Relaxed structures: amorphous Fe82B13Ta5

A learned potential made each cell by melting and quenching, and DFT then relaxed it at 0 K.

A cell of the glass, with its volume free (13 B, 82 Fe and 5 Ta atoms), relaxed in r2SCAN:
100
Lattice="10.443 0 0 0 10.443 0 0 0 10.443" pbc="T T T"
Fe 5.408 6.143 0.06
B 4.138 7.922 0.095
Fe 6.649 0.396 0.19
Fe 7.976 6.04 0.243
Fe 8.849 3.72 0.25
Fe 3.002 6.231 0.42
Ta 6.398 8.359 0.558
Fe 0.402 6.198 0.846
Fe 2.152 8.633 0.8
Fe 6.629 2.645 0.93
Fe 0.193 1.988 1.04
Fe 9.211 7.908 0.975
Fe 4.537 1.388 1.145
Fe 10.288 10.077 1.1
Fe 2.225 0.604 1.374
B 8.383 1.431 1.386
B 1.932 4.998 1.674
Fe 2.618 3.033 1.816
Fe 6.581 4.834 1.873
Fe 8.015 9.782 1.897
B 8.788 5.241 1.982
B 0.526 8.107 2.086
B 4.821 3.036 2.244
Fe 4.802 7.144 2.188
Fe 4.196 9.534 2.178
Fe 0.062 4.074 2.283
Fe 3.968 4.977 2.368
Fe 7.645 6.973 2.583
Fe 8.373 3.094 2.73
Fe 2.271 7.045 2.672
Ta 6.507 1.085 3.01
Fe 10.085 6.538 3.204
Fe 1.559 9.613 3.164
Fe 9.359 0.965 3.272
Fe 3.837 1.246 3.375
Fe 6.374 8.807 3.421
Fe 9.48 8.829 3.475
Fe 1.652 4.892 3.695
Ta 1.393 1.911 3.777
Fe 6.051 3.505 3.86
Fe 3.663 3.427 4.149
Fe 8.349 5.007 4.14
Fe 5.872 5.967 4.099
B 4.953 10.146 4.174
Fe 4.085 8.161 4.265
Fe 3.529 5.928 4.666
Fe 9.976 3.224 4.881
Fe 1.519 7.894 4.941
Fe 7.627 7.463 4.954
Fe 0.201 0.016 5.097
Fe 3.052 10.123 5.126
Fe 7.903 10.213 5.179
Fe 7.675 2.43 5.273
Fe 0.072 5.727 5.434
Fe 5.358 1.42 5.565
Fe 1.827 3.892 5.747
Fe 9.666 8.433 5.83
Fe 3.002 1.85 6.031
Fe 5.494 9.318 5.986
Fe 6.888 4.776 6.076
Fe 4.477 4.184 6.221
B 8.909 4.306 6.217
Fe 5.462 6.773 6.45
Fe 0.644 1.871 6.605
Fe 3.377 8.163 6.676
Fe 2.465 5.894 6.774
Fe 8.685 6.321 6.814
B 6.391 2.847 7.011
Fe 7.461 8.558 7.088
Fe 1.454 9.863 7.116
Fe 0.669 7.346 7.314
Fe 8.797 2.288 7.417
Fe 0.149 4.417 7.579
Fe 9.432 10.314 7.556
Ta 6.618 0.486 7.825
Fe 3.838 10.44 7.752
B 2.264 1.46 7.939
Fe 4.535 2.33 7.91
B 9.255 8.077 7.922
Fe 2.522 3.671 8.058
Fe 5.67 4.567 8.219
Fe 8.19 4.435 8.336
Fe 4.057 6.259 8.517
Fe 5.324 8.469 8.519
Fe 6.938 6.597 8.574
Fe 0.41 2.232 8.934
Fe 2.672 8.293 8.928
Fe 1.57 6.025 9.038
Fe 6.83 2.633 9.096
Fe 9.62 6.327 9.119
Fe 8.2 9.102 9.416
Fe 1.491 0.051 9.487
Fe 0.206 8.504 9.47
B 5.129 1.473 9.651
Fe 8.787 1.102 9.77
Fe 2.86 1.901 9.885
B 6.75 4.498 10.079
Fe 4.141 9.997 10.159
Fe 1.291 3.985 10.349
Ta 4.425 3.835 10.353

A cell of the glass, with its volume free (13 B, 82 Fe and 5 Ta atoms), relaxed in r2SCAN:
100
Lattice="10.4226 0 0 0 10.4226 0 0 0 10.4226" pbc="T T T"
Fe 4.082 4.28 0.311
Fe 5.733 2.033 0.392
Fe 9.34 0.573 0.584
Ta 0.184 6.842 0.741
Fe 1.69 4.629 0.874
Fe 3.843 0.274 1
Fe 4.426 8.326 0.971
Fe 6.891 0.027 1.303
Fe 0.172 2.773 1.333
B 4.131 6.242 1.306
Ta 8.637 4.564 1.406
Fe 1.185 0.608 1.684
Fe 3.02 2.521 1.912
Fe 6.208 5.878 1.885
Fe 2.139 8.903 1.983
Fe 9.958 9.09 2.008
Fe 7.02 8.227 2.087
Fe 2.379 6.693 2.239
Fe 7.605 2.183 2.398
Fe 5.623 3.577 2.382
Fe 8.78 6.771 2.556
Fe 5.144 1.261 2.745
Fe 3.629 4.769 2.667
Fe 0.26 5.25 2.911
B 1.626 3.756 2.992
Fe 9.369 0.75 3.053
Fe 5.016 9.336 3.116
Fe 4.541 7.011 3.299
Fe 3.002 0.305 3.378
Fe 9.656 3.213 3.646
Fe 0.609 7.562 3.647
Fe 1.11 1.821 3.752
Fe 7.086 0.151 4.084
Ta 7.589 4.455 4.074
Fe 8.703 8.641 4.134
Fe 6.905 6.894 4.176
Fe 0.752 9.878 4.152
Ta 3.405 2.806 4.385
Fe 2.301 5.772 4.474
Fe 5.991 2.36 4.604
Fe 2.873 8.489 4.585
Fe 5.091 4.717 4.739
B 9.262 0.032 4.962
Fe 9.676 6.1 5.017
Fe 0.912 3.805 5.096
Fe 4.698 0.297 5.214
Fe 8.271 1.932 5.226
Fe 2.436 0.604 5.721
Fe 4.327 6.704 5.701
Ta 6.153 8.574 5.755
B 8.305 7.508 5.913
Fe 0.054 1.291 6.249
Fe 9.134 4.028 6.211
Fe 10.033 8.686 6.175
Fe 7.155 5.852 6.32
B 2.024 2.593 6.426
Fe 2.806 4.625 6.49
B 0.61 5.251 6.505
Fe 1.627 7.078 6.475
Fe 6.605 3.529 6.556
Fe 8.092 10.184 6.58
Fe 4.156 2.403 6.722
B 5.124 5.149 6.78
Fe 6.229 1.198 6.923
Fe 3.693 8.603 6.964
B 3.897 0.285 7.29
Fe 1.51 9.462 7.361
Fe 9.386 6.21 7.497
Fe 0.546 3.477 7.605
Fe 8.536 2.168 7.756
Fe 5.884 7.013 7.897
Fe 2.058 1.218 8.021
Fe 8.008 8.26 8
Fe 5.559 9.58 8.046
Fe 3.697 6.104 8.116
Fe 7.771 4.449 8.367
B 2.378 7.787 8.398
Fe 9.745 10.178 8.36
Fe 5.111 4.053 8.489
Fe 2.768 3.522 8.561
Fe 1.357 5.644 8.645
Fe 0.193 7.837 8.721
B 6.642 2.589 8.758
Fe 4.549 1.474 8.913
B 4.33 7.921 9.003
Fe 7.31 0.405 9.174
Fe 0.009 1.842 9.298
Fe 3.329 9.715 9.289
Fe 9.715 4.559 9.649
B 1.044 3.566 9.73
Fe 7.98 6.516 9.92
Fe 6.409 8.464 10.042
Fe 5.251 6.279 10.057
Fe 1.033 9.607 10.142
B 5.406 10.342 10.078
Fe 2.337 1.873 10.273
Fe 8.16 2.463 10.303
Fe 2.695 7.05 10.273
Fe 8.815 8.766 10.307
Fe 6.607 4.298 10.363

A cell of the glass, with its volume free (13 B, 82 Fe and 5 Ta atoms), relaxed in r2SCAN:
100
Lattice="10.4387 0 0 0 10.4387 0 0 0 10.4387" pbc="T T T"
Ta 9.229 2.78 0.176
Fe 7.268 5.154 0.185
B 6.93 9.473 0.282
Fe 9.51 5.722 0.583
Fe 7.715 7.691 0.619
Fe 2.95 4.054 0.745
Fe 1.629 1.915 0.755
Fe 6.508 2.794 0.838
Fe 3.938 6.328 0.939
Fe 1.392 6.465 1.086
Fe 5.204 8.555 1.153
Fe 3.556 0.022 1.322
B 6.035 6.651 1.294
Fe 8.712 10.107 1.326
Fe 6.034 0.443 1.48
Fe 1.205 9.631 1.567
Fe 0.687 3.827 1.798
B 7.842 1.69 1.937
Ta 5.341 4.502 2.055
Fe 9.592 7.807 2.107
Fe 8.327 3.904 2.285
Fe 3.22 8.027 2.336
Fe 9.939 1.57 2.419
Fe 3.722 2.27 2.38
Fe 7.654 6.133 2.61
Fe 2.581 5.315 2.908
Fe 10.197 5.636 2.94
Fe 7.195 8.48 2.924
Fe 6.044 2.23 3.224
Fe 5.127 6.631 3.308
Fe 1.663 1.312 3.433
Fe 1.164 7.532 3.402
Fe 5.099 9.813 3.435
Fe 7.74 0.371 3.536
Ta 10.042 9.655 3.791
Fe 2.647 9.474 4.039
Fe 0.479 3.499 4.094
Fe 8.275 2.678 4.275
Fe 6.51 4.524 4.317
Fe 4.056 3.966 4.38
B 6.925 6.801 4.49
Fe 9.109 7.389 4.523
B 5.998 0.687 4.692
Fe 3.838 1.292 4.714
Fe 8.781 4.981 4.7
B 2.168 4.551 4.875
Fe 3.029 6.734 4.9
Fe 10.049 1.3 5.043
Fe 5.129 8.056 5.121
Fe 0.692 5.814 5.308
Fe 7.349 9.044 5.345
Fe 0.976 8.366 5.641
Fe 5.694 2.524 5.677
Fe 1.615 0.185 5.875
Fe 7.601 1.105 5.92
B 3.171 8.601 5.92
Fe 5.407 5.763 6.011
Fe 1.774 2.689 6.105
B 3.772 3.006 6.224
Fe 9.789 3.202 6.387
Fe 7.735 6.471 6.383
Fe 5.245 10.124 6.372
B 9.458 5.233 6.614
Fe 9.31 9.759 6.599
Fe 7.493 3.801 6.69
Fe 3.136 4.993 6.674
B 0.178 1.165 7.045
Fe 9.901 7.227 7.106
Fe 2.018 7.196 7.344
Fe 3.821 1.375 7.436
B 7.267 10.183 7.447
Fe 4.346 7.596 7.454
Fe 0.936 4.809 7.558
Fe 6.7 8.176 7.626
Fe 5.05 3.63 7.712
Fe 2.949 9.606 7.656
B 1.77 0.997 7.776
Fe 6.201 1.509 7.878
Fe 8.737 1.538 8.013
B 4.606 5.636 8.06
Fe 6.63 5.531 8.22
Fe 0.632 9.329 8.219
Fe 0.5 2.445 8.619
Fe 9.144 4.584 8.606
Fe 2.735 3.144 8.663
Fe 8.47 6.953 9.011
Fe 7.073 3.257 9.077
Fe 8.369 9.387 9.068
Fe 2.878 5.745 9.185
Fe 0.567 6.603 9.16
Ta 5.228 9.891 9.153
Fe 2.513 0.505 9.599
Fe 5.505 7.084 9.623
Fe 4.957 4.528 9.869
Fe 10.363 0.421 10.009
Fe 7.387 0.939 9.99
Fe 0.896 4.327 9.965
Ta 2.762 8.303 9.97
Fe 4.575 1.983 10.068
Fe 10.214 8.372 10.395

A cell of the glass, with its volume free (13 B, 82 Fe and 5 Ta atoms), relaxed in r2SCAN:
100
Lattice="10.4424 0 0 0 10.4424 0 0 0 10.4424" pbc="T T T"
Fe 2.222 0.417 0.074
Fe 0.056 2.171 0.135
Fe 8.867 3.974 0.113
Fe 8.97 0.344 0.195
Fe 1.128 4.453 0.204
B 6.526 7.431 0.256
Fe -0.001 8.86 0.262
Fe 1.645 7.094 0.523
Fe 2.945 2.678 0.646
Fe 3.318 5.263 0.644
Fe 4.032 9.618 1.029
Fe 5.458 5.797 1.083
Fe 9.806 6.323 1.056
Fe 8.112 8.78 1.517
Ta 5.169 1.461 1.637
B 7.465 0.564 1.682
B 1.098 2.363 1.841
Fe 6.88 3.854 1.881
Fe 7.596 6.451 1.905
Fe 0.355 0.309 2.038
Fe 9.088 2.075 2.043
B 8.682 4.787 2.021
Fe 5.668 8.029 2.098
Fe 1.951 8.976 2.055
Fe 0.027 4.144 2.367
Fe 3.574 7.022 2.384
Fe 2.31 4.063 2.592
Fe 4.63 3.843 2.743
Fe 2.805 1.517 2.801
Fe 1.298 6.198 2.755
Fe 10.176 8.143 2.875
Fe 6.222 10.016 3.189
Fe 8.76 10.155 3.318
Fe 3.789 9.86 3.426
Fe 7.236 1.719 3.477
Fe 5.902 5.746 3.624
Fe 9.237 6.006 3.717
Fe 8.471 3.735 3.793
Fe 0.821 2.427 3.977
B 6.408 3.583 4.104
Fe 5.031 1.793 4.346
Ta 7.428 7.882 4.265
Fe 1.014 10.218 4.29
Fe 2.088 7.922 4.384
Fe 4.727 7.963 4.537
Fe 3.491 5.812 4.563
B 0.404 6.823 4.652
Fe 9.307 1.428 4.801
Fe 2.997 3.341 4.764
Fe 1.15 4.889 4.937
Fe 2.869 1.009 5.263
Fe 9.897 8.508 5.316
B 3.016 9.396 5.387
Fe 4.876 10.097 5.633
Fe 5.143 4.034 5.7
Ta 7.558 5.115 5.729
Fe 7.208 10.409 5.749
Fe 7.385 2.503 5.915
Fe 9.78 3.555 5.858
Fe 9.734 6.158 6.343
Fe 5.576 6.429 6.259
B 6.02 8.467 6.29
Fe 0.855 1.602 6.505
Fe 1.463 6.913 6.626
Fe 1.346 9.459 6.617
Fe 9.452 10.426 6.678
Fe 3.291 5.147 6.836
Fe 7.985 8.141 6.834
Fe 5.146 1.694 6.857
Fe 3.002 2.691 7.038
Ta 3.808 8 7.219
Fe 1.009 4.328 7.518
Fe 3.01 0.27 7.762
B 4.64 3.556 7.88
B 6.805 5.602 7.851
Fe 5.564 9.837 7.905
Fe 8.746 4.46 7.989
Fe 10.19 8.177 7.993
Fe 7.132 1.153 8.134
B 8.391 6.514 8.056
Fe 9.346 2.108 8.228
Fe 6.616 3.49 8.153
Fe 6.33 7.592 8.477
Fe 8.308 9.645 8.644
Fe 0.378 0.103 8.738
Fe 4.857 5.589 8.752
Fe 1.566 2.212 8.861
Fe 2.363 6.25 8.867
B 10.331 3.723 9.132
Fe 3.105 3.959 9.098
Fe 10.29 5.977 9.095
Fe 2.038 8.699 9.134
Fe 4.471 1.551 9.282
B 3.992 9.683 9.371
Fe 7.288 5.528 9.831
Fe 8.455 7.648 9.884
Fe 4.325 7.608 10.125
Fe 7.278 2.103 10.432
Fe 5.297 3.642 10.388
Ta 6.3 9.78 10.358
